Monoclinic Mg2Ag4SnGeSe8 from first principles

Mg2Ag4SnGeSe8 was built from MgCu2GeSe4 (I-42m; itself a constructed crystal) by replacing Cu by Ag, then rearranging the Ag and Ge atoms into a pattern of space group I-4, then replacing 50% of the Ge by Sn in an ordered pattern.

How was it computed?
r2SCAN: meta-GGA DFT (VASP), gave the structure
HSE06: hybrid DFT (VASP), at the r2SCAN geometry
PBEsol: plane-wave DFT (VASP), relaxed for itself

Computing times, on virtual CPUs of a shared Intel Xeon server
Method | k-points | One run
r2SCAN (VASP) | 4×4×3 | 3.9 min on 8 CPUs
PBEsol (VASP) | 4×4×3 | 3.2 min on 4 CPUs
mBJ (VASP) | 4×4×3 | 8.4 min on 2 CPUs
r2SCAN-L (VASP) | 4×4×3 | 15 min on 2 CPUs
PBE0 (VASP) | 2×2×2 | 3.6 min on 16 CPUs
HSE06 (VASP) | 2×2×2 | 5.2 min on 16 CPUs
One run is the wall time to compute the 16-atom cell from scratch, at fixed geometry with those k-points, plus any analysis of its bands, orbitals and charges, which differs between methods. Semilocal runs correct the energies, forces and stresses of HSE06 (VASP) for a coarse k-mesh, and a single run's time leaves them out.

Optical values are for the mean permittivity over polarisations, from direct transitions, broadened by 0.1 eV or more, and lack excitons, local fields and phonons. They have a k-mesh of their own (6×6×4), which can leave them a few per cent off. For HSE06 they come from the transitions of r2SCAN, all moved by the difference between the direct gaps, which can jump by a few tenths of an eV where that gap changes its k-point or its bands. The onset of absorption is not the band gap. In tests on known crystals, it was typically 23% too low in PBEsol and 8% too low in r2SCAN, but 9% too high with the hybrid HSE06. The HSE06 k-mesh is coarse, which can put its gap about 0.05 eV off.

What does the calculation predict?
Method | Band gap (eV) | Formation energy (eV/atom) | Volume per atom (Å³) | Onset of strong absorption (10 per μm), in eV
r2SCAN | 0.84 | −0.569 | 26.56 | 1.88
HSE06 | 1.45 | n/a | n/a | 2.42
PBEsol | 0.29 | −0.434 | 25.96 | 1.45

In r2SCAN the gap is direct in this ordered cell; the valence edge is mainly Se p and Ag d; the conduction edge is mainly Se s, Se p and Ag s. PBE0 typically makes a semiconductor's gap 0.5 eV too wide. The hybrid PBE0 in the program VASP disagrees on the band gap, giving 2.11 eV.

What is known of its stability?
At 0 K, the machine-learned potential PET-MAD-S 1.6 finds no imaginary vibration at the zone centre.

Where are the atoms?
Monoclinic, C2 (No. 5), with a = 8.574 Å, b = 11.559 Å, c = 8.577 Å, β = 90.0°
Mg 4c (0.252, 0.2501, 0.244)
Ag 2b (0, 0.0005, 1/2), 2a (0, 0.4984, 0), 4c (0.243, 0.2503, 0.757)
Sn 2b (0, 0.4990, 1/2)
Ge 2a (0, 0.0014, 0)
Se 4c (0.242, 0.3709, 0.495), 4c (0.271, 0.3834, 0.005), 4c (0.498, 0.1258, 0.258), 4c (0.007, 0.1197, 0.228)